Relaxed structures from a DFT study of interstitial O near the interface of HfO2/SiO2 on Si(001)

They can include metastable forms and reference structures, such as a clean host or a free molecule. Learned potentials proposed many of the starting structures, and made any amorphous part.

A periodic cell (H4Hf33O131Si122), relaxed in r2SCAN:
290
Lattice="10.8885 0 0 0 10.8885 0 1.0762 -0.3654 37.9438" pbc="T T T"
O 2.835 2.761 0.125
O 8.295 8.145 0.171
Si 9.447 9.293 0.236
Si 4.02 3.88 0.266
Si 1.577 1.758 0.402
Si 1.987 7.07 0.357
Si 4.079 9.414 0.384
Si 7.499 1.825 0.546
Si 7.185 6.996 0.47
Si 9.166 3.608 0.576
Si 0.223 8.172 1.516
Si 2.809 0.078 1.589
Si 5.659 2.807 1.627
Si 8.472 0.049 1.688
Si 3.017 5.491 1.699
Si 5.611 8.224 1.707
Si 0.082 2.796 1.829
Si 8.292 5.413 1.771
Si 4.249 1.409 2.947
Si 1.539 4.192 3.042
Si 9.762 6.826 2.971
Si 1.506 9.561 2.971
Si 7.009 9.608 3.008
Si 6.905 4.135 3.132
Si 4.323 6.84 3.102
Si 9.762 1.328 3.169
Si 2.904 2.772 4.344
Si 8.376 8.205 4.331
Si 5.605 0.059 4.351
Si 8.325 2.739 4.414
Si 0.192 5.523 4.412
Si 2.888 8.222 4.358
Si 0.233 -0.02 4.466
Si 5.623 5.502 4.506
Si 9.706 4.13 5.745
Si 4.256 9.582 5.732
Si 1.578 1.411 5.756
Si 6.95 1.398 5.75
Si 4.221 4.118 5.769
Si 1.542 6.88 5.755
Si 7.03 6.884 5.769
Si 9.703 9.533 5.763
Si 8.326 0.031 7.08
Si 2.918 0.057 7.126
Si 5.605 2.768 7.104
Si 11.074 2.766 7.101
Si 2.881 5.506 7.107
Si 8.367 5.502 7.122
Si 5.628 8.23 7.107
Si 11.061 8.194 7.13
Si 9.678 1.4 8.436
Si 6.962 4.146 8.443
Si 4.275 1.422 8.49
Si 1.529 4.153 8.468
Si 9.716 6.845 8.513
Si 4.258 6.851 8.463
Si 1.531 9.569 8.461
Si 6.992 9.584 8.477
Si 11.012 0.015 9.79
Si 5.65 0.067 9.832
Si 2.919 2.823 9.815
Si 8.317 2.784 9.782
Si 5.615 5.491 9.83
Si 2.901 8.217 9.822
Si 8.332 8.211 9.85
Si 11.068 5.481 9.869
Si 1.51 1.415 11.036
Si 6.972 1.469 11.192
Si 9.651 4.117 11.174
Si 4.272 4.166 11.246
Si 6.963 6.845 11.201
Si 1.541 6.87 11.21
Si 4.3 9.573 11.155
Si 9.658 9.583 11.235
Si 2.897 0.107 12.359
Si 11.025 2.682 12.419
Si 8.279 0.102 12.569
Si 5.629 2.789 12.622
Si 8.306 5.48 12.566
Si 2.929 5.566 12.603
Si 5.631 8.215 12.581
Si 11.052 8.217 12.575
Si 1.5 4.068 13.697
Si 1.628 9.63 13.741
Si 9.754 1.339 13.913
Si 4.183 1.384 13.854
Si 9.726 6.799 13.927
Si 6.988 4.133 14.024
Si 4.25 6.951 14.047
Si 6.835 9.738 13.957
Si 2.564 2.539 15.055
Si 10.922 5.18 15.07
O 7.898 9.192 15.099
Si 0.518 0.183 15.185
Si 8.709 2.974 15.188
Si 3.257 8.807 15.2
Si 4.984 10.516 15.172
Si 5.856 5.787 15.314
O 1.506 1.419 15.617
Si 8.373 7.729 15.601
O 9.811 4.103 15.683
O 7.053 6.805 15.753
H 0.816 5.811 16.157
O 3.089 3.3 16.393
H 5.368 0.056 16.548
O 8.195 2.178 16.52
O 11.2 10.232 16.591
O 5.152 5.399 16.733
O 2.497 8.66 16.677
O 8.996 7.914 17.083
Si 1.303 9.351 17.556
O 6.555 3.563 17.923
Si 7.911 2.685 18.031
Si 2.667 3.326 17.955
O 1.14 3.891 18.108
Si 5.37 4.641 18.135
O 10.173 5.828 18.094
Si 9.906 7.403 18.308
O 11.303 8.212 18.285
O 9.299 3.392 18.532
O 2.776 1.841 18.561
O 3.892 4.165 18.634
Si 10.591 4.39 18.712
O 1.99 10.245 18.715
O 7.477 1.472 18.983
O 5.973 5.574 19.316
Si 2.132 0.743 19.54
O 9.098 7.651 19.715
O 0.644 1.302 19.916
O 6.747 10.029 20.004
Si 7.6 0.514 20.267
O 10.807 4.622 20.286
O 9.205 0.25 20.429
Si 6.422 5.169 20.824
O 2.997 0.557 20.886
Si 10.459 1.022 21.069
O 7.872 4.517 21.087
Si 9.247 7.951 21.299
Hf 6.045 8.771 21.331
O 5.319 4.135 21.451
O 6.422 6.634 21.54
O 10.386 8.951 21.65
O 7.148 1.169 21.666
O 3.284 5.734 21.679
O 10.062 2.382 21.936
Hf 9.746 4.426 21.869
O 4.189 8.204 21.893
O 7.893 8.528 22.097
O 2.883 3.119 22.176
Si 3.92 4.341 22.205
O 9.383 6.547 22.156
O 1.586 7.684 22.16
O 11.126 0.269 22.343
Si 3.048 7.165 22.381
O 5.445 10.246 22.589
Hf 3.181 1.019 22.8
O 11.32 4.788 23.174
Hf 0.742 9.221 23.153
O 2.636 9.935 23.301
Hf 7.608 6.607 23.369
Hf 6.618 0.824 23.549
O 4.94 1.931 23.587
O 1.631 1.798 23.762
O 6.495 4.977 23.839
O 3.87 4.572 23.865
Hf 10.473 1.519 23.972
O 8.443 1.957 24.032
O 8.886 4.832 23.987
O 3.377 7.184 24.058
O 5.909 7.589 24.065
Hf 4.476 9.171 24.14
Hf 1.877 3.81 24.198
Hf 10.456 6.016 24.748
O 11.496 7.809 24.676
O 10.666 10.578 24.742
O 8.757 7.435 24.812
O 6.248 10.127 24.908
Hf 7.529 3.579 25.036
Hf 5.063 5.897 25.001
O 3.745 0.322 25.072
O 11.027 3.048 25.275
O 1.405 5.461 25.487
O 6.606 1.649 25.562
Hf 4.566 2.179 25.729
O 2.745 2.994 25.924
O 5.612 3.989 25.953
Hf 2.184 7.299 26.026
O 3.74 8.756 26.041
O 6.722 6.253 26.337
O 3.784 6.004 26.523
O 8.625 9.753 26.535
O 9.816 5.978 26.624
Hf 8.32 7.57 26.802
Hf 10.543 10.402 26.802
Hf 6.845 10.629 26.772
O 1.475 0.757 26.858
O 8.018 3.741 26.926
O 1.304 9.103 26.879
Hf 3.042 10.459 26.912
O 9.941 1.433 27.045
Hf 0.959 2.696 27.174
O 4.708 0.881 27.366
O 6.511 8.803 27.568
Hf 6.529 4.901 27.908
O 9.996 7.932 28.029
O 1.97 6.89 28.084
O 7.283 1.116 28.209
O 10.409 3.894 28.215
O 2.255 3.777 28.334
Hf 8.896 2.477 28.391
O 4.919 3.663 28.475
Hf 3.402 5.452 28.509
O 8.045 6.158 28.561
Hf 9.977 5.836 28.76
O 5.244 6.377 28.862
O 2.791 9.708 28.875
O 10.637 10.319 28.882
Hf 0.856 8.497 28.985
Hf 5.61 1.866 29.214
O 0.937 1.85 29.354
O 7.314 3.452 29.413
Hf 5.772 8.32 29.396
O 5.421 10.479 29.674
O 3.738 1.498 29.906
O 11.088 6.923 30.121
Hf 2.363 2.957 30.213
O 9.294 1.87 30.287
O 2.914 5.102 30.392
O 7.39 8.198 30.369
Hf 3.615 10.356 30.53
Hf 10.909 0.476 30.594
O 9.545 4.66 30.738
O 4.41 8.463 30.896
O 0.936 9.351 30.892
O 5.856 2.494 31.245
Hf 7.936 3.236 31.402
O 1.951 0.851 31.61
O 1.056 3.679 31.66
Si 7.716 8.392 31.94
Si 10.58 4.498 31.959
O 3.502 3.369 32.079
O 7.071 4.92 32.069
Hf 11.169 7.858 32.139
O 9.176 7.827 32.2
O 9.885 0.078 32.283
O 2.397 7.204 32.261
O 7.467 9.938 32.318
Si 4.834 2.59 32.516
Hf 2.517 5.176 32.466
O 7.811 1.694 32.629
O 11.238 5.806 32.628
O 3.213 9.83 32.706
O 6.501 7.579 32.752
Si 8.411 0.235 32.925
O 4.264 1.107 32.892
O 4.722 5.934 32.944
Si 2.749 0.467 32.999
Hf 4.058 7.945 32.96
O 9.749 3.591 33.058
Si 6.372 5.927 33.086
O 5.441 3.314 33.844
O 11.194 8.723 33.922
O 1.919 0.774 34.314
O 2.43 5.197 34.428
O 8.255 0.063 34.549
O 7.181 5.826 34.499
Si 9.969 3.44 34.72
O 3.41 7.615 34.816
O 11.495 2.883 35.054
O 8.771 2.515 35.248
O 9.249 7.469 35.227
O 3.475 2.541 35.318
O 9.63 4.916 35.273
Si 1.943 1.96 35.432
Si 5.102 2.801 35.37
Si 2.43 6.456 35.439
Si 10.744 8.145 35.351
O 6.183 1.57 35.52
Si 8.477 6.062 35.461
Si 7.797 1.244 35.551
O 11.812 6.988 35.726
O 5.425 3.818 36.604
O 10.79 9.238 36.583
O 1.843 1.28 36.899
O 2.852 5.892 36.906
O 7.851 6.005 36.959
O 8.142 0.791 37.053
H 5.798 9.621 37.114
H 10.732 3.665 37.193
O 4.069 7.915 37.856

A periodic cell (H4Hf33O131Si122, charge -2), relaxed in r2SCAN:
290
Lattice="10.8885 0 0 0 10.8885 0 1.0762 -0.3654 37.9438" pbc="T T T"
O 2.868 2.732 0.106
O 8.336 8.106 0.164
Si 4.045 3.857 0.293
Si 9.474 9.268 0.272
Si 1.613 1.734 0.426
Si 2.026 7.055 0.388
Si 4.127 9.383 0.429
Si 7.218 6.974 0.508
Si 7.526 1.799 0.588
Si 9.196 3.569 0.619
Si 0.262 8.151 1.539
Si 2.845 0.051 1.611
Si 8.502 0.018 1.719
Si 5.689 2.787 1.652
Si 3.047 5.465 1.725
Si 8.324 5.384 1.796
Si 5.656 8.195 1.754
Si 0.123 2.76 1.858
Si 4.289 1.381 2.973
Si 9.808 6.793 2.991
Si 1.548 9.533 2.997
Si 1.581 4.157 3.076
Si 4.362 6.804 3.137
Si 7.058 9.572 3.058
Si 9.805 1.29 3.2
Si 6.94 4.108 3.16
Si 5.648 0.033 4.374
Si 2.95 2.738 4.364
Si 8.363 2.706 4.416
Si 0.233 5.492 4.431
Si 2.927 8.193 4.37
Si 8.436 8.162 4.353
Si 5.665 5.472 4.529
Si 0.282 10.831 4.485
Si 4.3 9.543 5.749
Si 1.634 1.367 5.774
Si 7.002 1.37 5.771
Si 4.274 4.076 5.791
Si 9.749 4.086 5.756
Si 1.59 6.847 5.769
Si 7.095 6.835 5.787
Si 9.76 9.492 5.786
Si 2.971 0.018 7.137
Si 8.382 -0.002 7.079
Si 0.234 2.722 7.09
Si 5.659 2.729 7.118
Si 8.417 5.444 7.138
Si 2.935 5.471 7.1
Si 0.228 8.155 7.14
Si 5.7 8.194 7.088
Si 9.735 1.362 8.439
Si 1.585 4.104 8.447
Si 4.345 6.809 8.433
Si 4.335 1.378 8.505
Si 7.023 4.081 8.479
Si 9.762 6.806 8.514
Si 1.59 9.525 8.474
Si 7.048 9.549 8.473
Si 5.718 0.023 9.837
Si 11.062 -0.024 9.783
Si 8.371 2.7 9.811
Si 2.971 2.784 9.797
Si 11.128 5.43 9.825
Si 5.675 5.455 9.824
Si 3.022 8.185 9.771
Si 8.378 8.178 9.836
Si 1.571 1.372 11.024
Si 9.705 4.086 11.147
Si 1.687 6.794 11.091
Si 4.348 4.102 11.23
Si 6.999 6.834 11.202
Si 4.373 9.538 11.17
Si 9.714 9.53 11.229
Si 7.056 1.348 11.261
Si 2.972 0.088 12.358
Si 11.065 2.643 12.37
Si 11.229 8.157 12.392
Si 8.362 5.469 12.519
Si 5.705 2.732 12.614
Si 3 5.511 12.558
Si 5.676 8.188 12.622
Si 8.332 -0.059 12.691
Si 1.575 3.997 13.634
Si 9.961 6.731 13.72
Si 1.662 9.599 13.689
Si 4.274 1.339 13.884
Si 9.782 1.339 13.885
Si 7.033 4.138 13.985
Si 4.246 6.927 14.04
Si 6.909 9.543 14.178
O 9.396 7.803 14.845
Si 2.624 2.508 15.03
Si 11.008 5.117 14.999
Si 0.542 0.186 15.1
Si 8.736 2.986 15.153
Si 3.228 8.78 15.208
Si 5.008 10.446 15.226
Si 5.867 5.774 15.28
O 1.579 1.367 15.573
O 9.865 4.089 15.651
O 7.102 6.75 15.732
Si 8.048 8.066 15.688
H 0.849 5.794 16.098
O 3.004 3.347 16.381
O 8.167 2.227 16.495
O 11.141 10.285 16.52
H 5.301 -0.008 16.625
O 5.146 5.409 16.707
O 2.405 8.659 16.673
O 8.591 8.227 17.235
Si 1.204 9.399 17.503
Si 2.544 3.427 17.926
O 6.431 3.519 17.929
Si 7.846 2.731 17.994
O 9.962 5.994 17.984
O 1.028 4.049 18.075
Si 5.296 4.655 18.114
O 11.099 8.332 18.216
Si 9.669 7.573 18.264
O 9.186 3.533 18.485
O 2.624 1.948 18.558
O 3.79 4.25 18.604
Si 10.452 4.57 18.623
O 1.902 10.3 18.664
O 7.495 1.497 18.959
O 5.928 5.575 19.298
Si 2.029 0.795 19.504
O 8.982 7.724 19.75
O 11.42 1.316 19.891
O 6.673 10.078 19.998
O 10.667 4.805 20.206
Si 7.532 0.558 20.26
O 9.121 0.258 20.489
Si 6.368 5.198 20.814
O 2.902 0.615 20.852
Si 10.383 1.056 21.075
O 7.813 4.548 21.099
Si 9.174 8.004 21.323
Hf 5.987 8.804 21.321
O 5.258 4.173 21.446
O 6.372 6.666 21.527
O 7.053 1.24 21.637
O 3.223 5.772 21.686
O 10.324 8.989 21.676
Hf 9.704 4.487 21.833
O 10.019 2.442 21.913
O 4.132 8.235 21.873
O 7.822 8.575 22.126
O 2.824 3.162 22.166
Si 3.864 4.38 22.205
O 9.32 6.594 22.17
O 1.531 7.726 22.164
O 11.064 0.315 22.348
Si 2.993 7.207 22.383
O 5.399 10.271 22.577
Hf 3.129 1.058 22.776
O 11.269 4.821 23.159
Hf 0.692 9.265 23.163
O 2.588 9.979 23.281
Hf 7.544 6.639 23.374
Hf 6.575 0.857 23.532
O 4.895 1.96 23.564
O 1.581 1.832 23.757
O 6.434 5.006 23.841
O 3.821 4.601 23.866
Hf 10.423 1.561 23.975
O 8.396 1.988 24.014
O 8.83 4.867 23.983
O 3.322 7.224 24.056
O 5.849 7.619 24.067
Hf 1.827 3.84 24.195
Hf 4.421 9.222 24.15
Hf 10.401 6.052 24.738
O 11.441 7.851 24.68
O 8.702 7.468 24.813
O 10.633 10.623 24.751
O 6.201 10.156 24.902
Hf 7.47 3.608 25.029
Hf 5.009 5.932 25.01
O 3.702 0.339 25.07
O 10.978 3.084 25.276
O 6.552 1.687 25.542
O 1.352 5.5 25.472
Hf 4.498 2.207 25.696
O 2.682 3.04 25.934
O 5.558 4.026 25.966
Hf 2.128 7.332 26.034
O 3.693 8.775 26.049
O 6.676 6.289 26.335
O 3.727 6.034 26.528
O 8.579 9.795 26.537
O 9.781 6.018 26.622
Hf 6.769 -0.226 26.769
Hf 8.275 7.614 26.803
Hf 10.496 10.435 26.809
O 1.441 0.791 26.878
O 7.974 3.772 26.917
O 1.258 9.136 26.889
Hf 3.013 10.489 26.92
O 9.909 1.469 27.05
Hf 0.922 2.728 27.178
O 4.696 0.921 27.363
O 6.496 8.818 27.575
Hf 6.488 4.933 27.904
O 9.952 7.97 28.036
O 1.918 6.918 28.09
O 7.254 1.152 28.199
O 10.368 3.931 28.216
O 2.212 3.815 28.345
Hf 8.855 2.51 28.388
O 4.87 3.731 28.514
Hf 3.368 5.486 28.52
O 8.006 6.187 28.561
Hf 9.939 5.872 28.757
O 5.206 6.421 28.859
O 2.747 9.735 28.891
O 10.599 10.353 28.892
Hf 11.702 8.529 28.994
Hf 5.574 1.904 29.19
O 0.905 1.886 29.369
O 7.279 3.487 29.411
Hf 5.754 8.35 29.401
O 5.396 10.503 29.663
O 3.708 1.522 29.896
O 11.046 6.951 30.126
Hf 2.341 2.987 30.216
O 9.257 1.895 30.284
O 2.879 5.136 30.403
O 7.366 8.219 30.387
Hf 3.595 10.382 30.533
Hf 10.881 0.507 30.601
O 9.521 4.674 30.756
O 4.394 8.492 30.905
O 0.891 9.375 30.904
O 5.833 2.517 31.241
Hf 7.906 3.257 31.404
O 1.929 0.869 31.613
O 1.038 3.695 31.673
Si 10.558 4.51 31.976
Si 7.695 8.417 31.956
O 3.489 3.393 32.081
O 7.056 4.944 32.083
O 9.156 7.854 32.215
Hf 11.148 7.878 32.158
O 9.863 0.115 32.293
O 2.379 7.223 32.271
O 7.448 9.966 32.326
Si 4.82 2.609 32.521
Hf 2.495 5.194 32.481
O 7.785 1.719 32.635
O 11.22 5.823 32.635
O 3.189 9.847 32.708
O 6.487 7.603 32.774
Si 8.39 0.263 32.94
O 4.245 1.121 32.875
Si 2.729 0.486 33.003
O 4.712 5.956 32.957
Hf 4.039 7.963 32.973
O 9.743 3.6 33.08
Si 6.362 5.949 33.109
O 5.432 3.317 33.854
O 11.177 8.733 33.94
O 1.91 0.788 34.322
O 2.43 5.214 34.437
O 7.176 5.843 34.517
O 8.245 0.079 34.559
Si 9.969 3.446 34.747
O 3.399 7.632 34.824
O 11.498 2.889 35.07
O 9.243 7.474 35.238
O 3.474 2.549 35.317
O 8.771 2.518 35.262
O 9.625 4.924 35.289
Si 5.102 2.806 35.391
Si 10.739 8.15 35.377
O 6.185 1.573 35.527
Si 1.946 1.963 35.458
Si 8.472 6.07 35.492
Si 2.43 6.466 35.463
Si 7.798 1.249 35.586
O 11.806 6.985 35.724
O 5.436 3.819 36.619
O 10.804 9.234 36.608
O 1.865 1.268 36.913
O 2.862 5.902 36.918
O 7.852 6.004 36.985
O 8.152 0.787 37.075
H 10.745 3.622 37.224
H 5.854 9.589 37.16
O 4.129 7.88 37.87

A periodic cell (H4Hf33O131Si122, charge +1, net moment 1 μB), relaxed in r2SCAN:
290
Lattice="10.8885 0 0 0 10.8885 0 1.0762 -0.3654 37.9438" pbc="T T T"
O 2.83 2.77 0.151
O 8.294 8.151 0.195
Si 9.448 9.296 0.221
Si 4.019 3.884 0.252
Si 1.989 7.068 0.339
Si 1.573 1.762 0.392
Si 4.082 9.419 0.372
Si 7.501 1.828 0.529
Si 7.186 6.996 0.459
Si 9.171 3.614 0.563
Si 0.226 8.174 1.517
Si 2.812 0.082 1.588
Si 5.662 2.809 1.627
Si 8.472 0.054 1.687
Si 3.016 5.494 1.701
Si 5.612 8.228 1.705
Si 0.078 2.799 1.83
Si 8.296 5.412 1.771
Si 4.25 1.413 2.94
Si 1.54 4.193 3.034
Si 9.764 6.828 2.962
Si 1.506 9.565 2.964
Si 7.011 9.611 2.999
Si 6.906 4.139 3.127
Si 4.322 6.845 3.095
Si 9.759 1.332 3.166
Si 2.905 2.773 4.348
Si 8.377 8.206 4.333
Si 5.607 0.063 4.352
Si 8.324 2.744 4.42
Si 0.191 5.524 4.414
Si 2.887 8.227 4.363
Si 0.232 -0.018 4.467
Si 5.621 5.505 4.506
Si 6.949 1.4 5.749
Si 9.706 4.133 5.744
Si 4.257 9.586 5.729
Si 1.576 1.412 5.753
Si 4.222 4.122 5.767
Si 1.542 6.881 5.751
Si 7.029 6.885 5.764
Si 9.703 9.534 5.76
Si 8.327 0.032 7.086
Si 2.918 0.059 7.131
Si 5.604 2.77 7.111
Si 11.074 2.768 7.108
Si 2.881 5.508 7.114
Si 8.365 5.505 7.127
Si 5.628 8.232 7.112
Si 11.06 8.195 7.135
Si 9.677 1.402 8.436
Si 6.962 4.149 8.444
Si 4.274 1.424 8.491
Si 1.528 4.156 8.47
Si 9.714 6.847 8.513
Si 4.259 6.854 8.464
Si 1.531 9.57 8.461
Si 6.991 9.585 8.478
Si 11.01 0.015 9.797
Si 5.648 0.07 9.839
Si 2.918 2.825 9.822
Si 8.316 2.786 9.791
Si 5.615 5.493 9.839
Si 2.901 8.22 9.83
Si 11.067 5.484 9.875
Si 8.33 8.212 9.858
Si 1.51 1.414 11.037
Si 6.971 1.47 11.196
Si 9.651 4.12 11.177
Si 6.964 6.845 11.207
Si 1.54 6.871 11.212
Si 4.303 9.571 11.159
Si 9.657 9.583 11.238
Si 4.272 4.166 11.25
Si 2.897 0.108 12.37
Si 11.026 2.682 12.429
Si 8.276 0.102 12.574
Si 5.628 2.79 12.633
Si 8.308 5.479 12.579
Si 2.928 5.566 12.609
Si 5.631 8.215 12.591
Si 11.048 8.214 12.584
Si 1.5 4.069 13.701
Si 1.625 9.627 13.74
Si 9.753 1.337 13.912
Si 4.183 1.383 13.862
Si 9.726 6.798 13.938
Si 6.987 4.134 14.03
Si 4.244 6.953 14.048
Si 6.835 9.74 13.967
Si 2.563 2.543 15.066
Si 10.927 5.18 15.083
O 7.909 9.197 15.096
Si 0.516 0.18 15.197
Si 8.709 2.97 15.202
Si 3.252 8.81 15.213
Si 4.984 10.519 15.186
Si 5.851 5.791 15.328
O 1.502 1.419 15.609
Si 8.374 7.735 15.612
O 9.814 4.099 15.675
O 7.046 6.817 15.74
H 0.825 5.81 16.165
O 3.084 3.305 16.397
O 8.196 2.169 16.523
H 5.37 0.059 16.56
O 11.199 10.224 16.591
O 5.145 5.406 16.739
O 2.49 8.654 16.678
O 8.994 7.914 17.088
Si 1.3 9.346 17.569
O 6.553 3.566 17.896
Si 7.906 2.684 18.038
Si 2.662 3.326 17.965
O 1.136 3.892 18.104
Si 5.37 4.639 18.142
O 10.168 5.823 18.081
Si 9.901 7.395 18.319
O 11.299 8.205 18.286
O 9.297 3.392 18.523
O 2.773 1.837 18.553
O 3.892 4.163 18.634
Si 10.587 4.39 18.718
O 1.991 10.246 18.712
O 7.46 1.476 18.985
O 5.981 5.568 19.315
Si 2.133 0.744 19.546
O 9.091 7.642 19.716
O 0.644 1.301 19.913
O 6.745 10.027 19.999
Si 7.596 0.511 20.268
O 10.804 4.628 20.286
O 9.204 0.255 20.411
Si 6.426 5.169 20.829
O 3.002 0.555 20.884
Si 10.455 1.022 21.065
O 7.875 4.513 21.08
Si 9.246 7.951 21.302
Hf 6.045 8.774 21.336
O 5.322 4.134 21.449
O 6.428 6.635 21.538
O 10.391 8.949 21.634
O 7.152 1.164 21.667
O 3.286 5.731 21.675
O 10.06 2.383 21.929
Hf 9.744 4.425 21.876
O 4.189 8.201 21.884
O 7.896 8.532 22.099
O 2.887 3.115 22.172
Si 3.922 4.339 22.204
O 9.382 6.547 22.157
O 1.587 7.681 22.154
O 11.118 0.266 22.338
Si 3.049 7.163 22.377
O 5.439 10.249 22.589
Hf 3.185 1.017 22.804
Hf 0.742 9.217 23.146
O 11.322 4.788 23.171
O 2.634 9.933 23.297
Hf 7.608 6.61 23.373
Hf 6.619 0.823 23.552
O 4.943 1.933 23.589
O 1.63 1.796 23.757
O 6.496 4.978 23.837
O 3.871 4.57 23.863
Hf 10.472 1.516 23.97
O 8.443 1.957 24.03
O 8.887 4.831 23.983
O 3.378 7.183 24.053
O 5.908 7.591 24.061
Hf 4.473 9.171 24.141
Hf 1.878 3.808 24.195
Hf 10.458 6.015 24.747
O 11.497 7.807 24.671
O 10.667 10.576 24.739
O 8.76 7.435 24.813
O 6.248 10.126 24.907
Hf 7.53 3.579 25.034
Hf 5.062 5.897 24.998
O 3.743 0.322 25.067
O 11.027 3.048 25.271
O 1.405 5.459 25.485
O 6.608 1.648 25.563
Hf 4.567 2.181 25.728
O 2.744 2.993 25.921
O 5.612 3.989 25.951
Hf 2.183 7.298 26.022
O 3.739 8.755 26.039
O 6.723 6.252 26.334
O 3.784 6.004 26.521
O 8.625 9.752 26.534
O 9.816 5.974 26.623
Hf 8.319 7.569 26.801
Hf 10.543 10.402 26.797
Hf 6.845 10.626 26.771
O 1.474 0.757 26.857
O 8.018 3.739 26.926
O 1.302 9.102 26.875
Hf 3.041 10.459 26.908
O 9.94 1.433 27.042
Hf 0.957 2.696 27.168
O 4.707 0.88 27.365
O 6.513 8.798 27.567
Hf 6.528 4.9 27.905
O 9.995 7.929 28.028
O 1.965 6.885 28.081
O 7.282 1.113 28.209
O 10.408 3.891 28.216
O 2.254 3.774 28.333
Hf 8.895 2.474 28.386
O 4.917 3.659 28.472
Hf 3.4 5.451 28.503
O 8.044 6.154 28.56
Hf 9.976 5.835 28.754
O 5.242 6.374 28.861
O 2.79 9.702 28.869
O 10.636 10.317 28.88
Hf 0.856 8.496 28.979
Hf 5.608 1.863 29.207
O 0.935 1.847 29.356
O 7.31 3.449 29.412
Hf 5.774 8.316 29.392
O 5.417 10.47 29.669
O 3.738 1.493 29.909
O 11.085 6.923 30.123
Hf 2.363 2.953 30.208
O 9.289 1.866 30.288
O 2.912 5.103 30.39
O 7.392 8.196 30.369
Hf 3.611 10.35 30.522
Hf 10.908 0.474 30.589
O 9.543 4.654 30.741
O 4.41 8.457 30.897
O 0.941 9.35 30.888
O 5.859 2.485 31.244
Hf 7.935 3.23 31.394
O 1.951 0.849 31.613
O 1.059 3.677 31.66
Si 7.716 8.393 31.938
Si 10.582 4.496 31.956
O 3.504 3.368 32.077
O 7.074 4.915 32.071
Hf 11.168 7.854 32.124
O 9.176 7.83 32.209
O 9.887 0.074 32.285
O 2.396 7.203 32.263
O 7.464 9.939 32.318
Si 4.835 2.587 32.51
Hf 2.517 5.175 32.455
O 7.815 1.698 32.641
O 11.237 5.804 32.628
O 3.218 9.829 32.709
O 6.502 7.578 32.752
Si 8.413 0.234 32.92
O 4.263 1.111 32.909
O 4.722 5.932 32.945
Hf 4.061 7.944 32.949
Si 2.751 0.465 32.997
O 9.756 3.588 33.062
Si 6.372 5.926 33.08
O 5.442 3.315 33.842
O 11.204 8.716 33.919
O 1.922 0.772 34.317
O 2.427 5.191 34.426
O 8.259 0.058 34.549
O 7.181 5.826 34.499
Si 9.973 3.439 34.715
O 3.415 7.614 34.819
O 11.496 2.885 35.066
O 9.254 7.467 35.239
O 3.478 2.541 35.336
O 8.78 2.514 35.262
O 9.633 4.912 35.281
Si 10.753 8.138 35.34
Si 1.945 1.961 35.424
Si 5.103 2.799 35.358
Si 8.48 6.059 35.45
Si 2.434 6.454 35.425
Si 7.8 1.244 35.54
O 6.187 1.574 35.528
O 11.82 6.991 35.744
O 5.424 3.817 36.602
O 10.79 9.237 36.579
O 1.841 1.283 36.9
O 2.859 5.888 36.9
O 7.854 6.004 36.957
O 8.137 0.786 37.05
H 5.799 9.626 37.103
H 10.752 3.684 37.192
O 4.07 7.918 37.865
